Relaxed structures: P63/mmc Zr(10-10) on I41/amd ThSiO4(110)

2 cells of Zr(10-10) on 1 of ThSiO4(110), with [1-213] along [1-1-1]; the film is strained by −2.0% and −2.2% in the plane and +2.2% along its normal. The learned potential PET-MAD placed the film on the substrate, for up to three pairs of terminations. DFT then relaxed up to 6 Å on each side of the interface, with the rest of the substrate held and the rest of the film rigid, and the same atoms of each slab alone.

The interface (32 O, 8 Si, 8 Th and 20 Zr atoms), relaxed in r2SCAN+rVV10:
68
Lattice="5.9497 0 0 -2.5816 5.3604 0 0 0 48" pbc="T T F"
O 4.579 1.268 7.436
O -1.205 4.093 7.427
Si -1.291 2.683 8.24
Th 0.395 5.359 8.395
O 3.292 2.389 9.179
O 0.073 2.984 9.183
O 1.335 0.383 9.962
O 2.029 4.983 9.969
Si 0 0.002 10.841
Th 1.686 2.683 10.835
O -0.188 1.354 11.73
O 3.56 4.014 11.734
O 2.783 1.359 12.46
O 0.583 4.004 12.457
Si 2.975 0 13.342
Th -1.291 2.68 13.342
O 4.285 0.41 14.233
O -0.917 4.95 14.233
O 0.374 2.27 14.969
O 2.994 3.09 14.969
Th 0 0 15.861
Si 1.684 2.68 15.861
O 1.883 1.322 16.752
O 1.485 4.038 16.752
O 4.858 1.322 17.488
O -1.49 4.038 17.488
Th 2.975 0 18.38
Si -1.291 2.68 18.38
O 3.349 2.27 19.271
O 0.019 3.09 19.271
O 1.31 0.41 20.007
O 2.058 4.95 20.007
Si 0 0 20.898
Th 1.684 2.68 20.898
O -0.198 1.353 21.795
O 3.576 3.992 21.77
O 2.78 1.346 22.532
O 0.627 3.991 22.556
Th 4.644 2.681 23.41
Si 0.406 5.355 23.438
O -0.94 4.921 24.263
O 4.257 0.449 24.366
O 2.885 3.291 24.936
O 0.305 2.292 25.106
Si 1.703 2.684 25.876
Th 0.071 0.013 25.953
O 2.135 1.2 26.386
O 1.357 3.845 27.009
Zr 3.29 0.746 28.113
Zr -0.653 3.101 28.353
Zr 2.316 3.439 29.098
Zr 0.561 0.52 29.467
Zr 4.282 1.817 31.062
Zr 0.158 4.44 31.069
Zr 1.398 1.804 32.126
Zr 3.113 4.512 32.188
Zr 3.535 0.457 33.943
Zr -0.73 3.138 33.943
Zr 0.561 0.459 34.992
Zr 2.245 3.139 34.992
Zr 4.379 1.802 36.778
Zr 0.113 4.482 36.778
Zr 1.404 1.803 37.839
Zr 3.088 4.483 37.839
Zr 3.535 0.453 39.584
Zr -0.73 3.133 39.584
Zr 0.557 0.46 40.615
Zr 2.241 3.14 40.615

The slab of I41/amd ThSiO4(110) alone (32 O, 8 Si and 8 Th atoms), relaxed in r2SCAN+rVV10:
48
Lattice="5.9497 0 0 -2.5816 5.3604 0 0 0 33.6" pbc="T T F"
O 4.579 1.268 7.119
O -1.205 4.093 7.11
Si -1.291 2.683 7.923
Th 0.395 5.359 8.078
O 3.292 2.389 8.861
O 0.073 2.984 8.866
O 1.335 0.383 9.644
O 2.029 4.983 9.652
Si 0 0.002 10.524
Th 1.686 2.683 10.518
O -0.188 1.354 11.413
O 3.56 4.014 11.417
O 2.783 1.359 12.142
O 0.583 4.004 12.139
Si 2.975 0 13.024
Th -1.291 2.68 13.024
O 4.285 0.41 13.916
O -0.917 4.95 13.916
O 0.374 2.27 14.652
O 2.994 3.09 14.652
Th 0 0 15.543
Si 1.684 2.68 15.543
O 1.883 1.322 16.435
O 1.485 4.038 16.435
O 4.858 1.322 17.171
O -1.49 4.038 17.171
Th 2.975 0 18.062
Si -1.291 2.68 18.062
O 3.349 2.27 18.953
O 0.019 3.09 18.953
O 1.31 0.41 19.69
O 2.058 4.95 19.69
Si 0 0 20.581
Th 1.684 2.68 20.581
O -0.192 1.357 21.474
O 3.559 4.004 21.474
O 2.783 1.355 22.209
O 0.584 4.005 22.209
Si 2.974 0 23.099
Th 4.658 2.68 23.098
O 4.311 0.381 23.974
O -0.945 4.98 23.974
O 0.319 2.384 24.765
O 3.048 2.976 24.767
Th 5.949 0 25.567
Si 1.683 2.681 25.697
O 1.618 1.278 26.52
O 1.746 4.084 26.519

The strained slab of P63/mmc Zr(10-10) alone (20 Zr atoms), relaxed in r2SCAN+rVV10:
20
Lattice="5.9497 0 0 -2.5816 5.3604 0 0 0 25.6" pbc="T T F"
Zr 3.52 0.437 6.672
Zr -0.75 3.112 6.667
Zr 0.543 0.435 7.639
Zr 2.228 3.115 7.642
Zr 4.361 1.769 9.421
Zr 0.094 4.448 9.419
Zr 1.386 1.768 10.513
Zr 3.07 4.448 10.513
Zr 3.518 0.426 12.284
Zr -0.747 3.106 12.284
Zr 0.544 0.428 13.333
Zr 2.228 3.108 13.333
Zr 4.362 1.77 15.12
Zr 0.096 4.451 15.12
Zr 1.386 1.771 16.18
Zr 3.071 4.451 16.18
Zr 3.518 0.421 17.925
Zr -0.748 3.101 17.925
Zr 0.54 0.428 18.957
Zr 2.224 3.109 18.957
